Relaxed structures: Gd on InAs(001)

The contact is strained to fit the semiconductor's face, in one or more orientations, and the learned potential PET-MAD chose the terminations. DFT then relaxed each cell, with the semiconductor's middle held.

A periodic cell with two interfaces (As27Gd23In22), relaxed in r2SCAN:
72
Lattice="4.319 4.319 0 -8.6379 4.319 0 -1.5165 0.8069 36.0186" pbc="T T T"
In -2.159 2.159 0.763
In -6.478 6.478 0.763
In -2.159 6.478 0.763
As -6.478 4.319 2.291
As -2.16 4.319 2.291
As 2.16 4.319 2.291
In -4.319 4.319 3.817
In 0 4.319 3.817
In -4.319 8.638 3.817
As 0 2.159 5.344
As -4.319 6.478 5.344
As 0 6.478 5.344
In -2.176 2.226 6.882
In -6.544 6.582 6.881
In -2.055 6.557 6.944
As -2.691 4.34 8.427
As 2.231 4.442 8.445
As -6.939 5.249 9.22
Gd -4.178 6.996 9.287
In -4.99 2.986 9.457
In -0.097 4.19 9.671
In -0.745 1.449 10.782
Gd -2.68 4.07 11.375
Gd -6.128 4.768 11.886
As -3.598 6.703 12.03
Gd 0.671 5.12 12.655
As -6.838 6.838 13.641
As -1.341 3.285 13.768
As -4.599 3.394 13.812
Gd -9.148 4.615 14.057
Gd -2.398 5.876 14.561
Gd -5.828 5.198 15.688
Gd 0.459 3.637 15.929
Gd -2.986 2.511 16.056
As -3.798 7.494 16.461
Gd -0.182 1.298 18.393
Gd -5.906 3.382 18.436
Gd -3.065 4.991 18.355
Gd -5.834 7.104 18.62
Gd 0.359 4.962 18.997
In -5.882 5.146 20.995
As 2.706 5.017 21.093
As -1.512 5.163 21.198
Gd -3.535 2.987 21.414
Gd -3.682 7.284 21.448
Gd 0.528 2.939 21.758
Gd 2.814 5.096 24.099
As -3.649 2.921 24.175
Gd -5.779 5.009 24.209
Gd -1.647 5.246 24.156
As -3.725 7.292 24.215
Gd 0.614 2.908 26.455
Gd -3.654 3.046 26.94
Gd -3.688 7.209 26.969
In -1.372 5.099 27.328
In 2.749 5.088 27.318
In -5.95 5.134 27.383
As -1.486 2.95 29.042
As -5.865 7.27 29.067
As -1.515 7.266 29.082
In -3.676 2.966 30.674
In 0.643 2.966 30.674
In -3.676 7.285 30.674
As -7.995 5.126 32.201
As -3.676 5.126 32.201
As 0.643 5.126 32.201
In -1.517 0.807 33.728
In -5.836 5.126 33.728
In -1.517 5.126 33.728
As -5.836 2.966 35.255
As -1.517 2.966 35.255
As -5.836 7.285 35.255
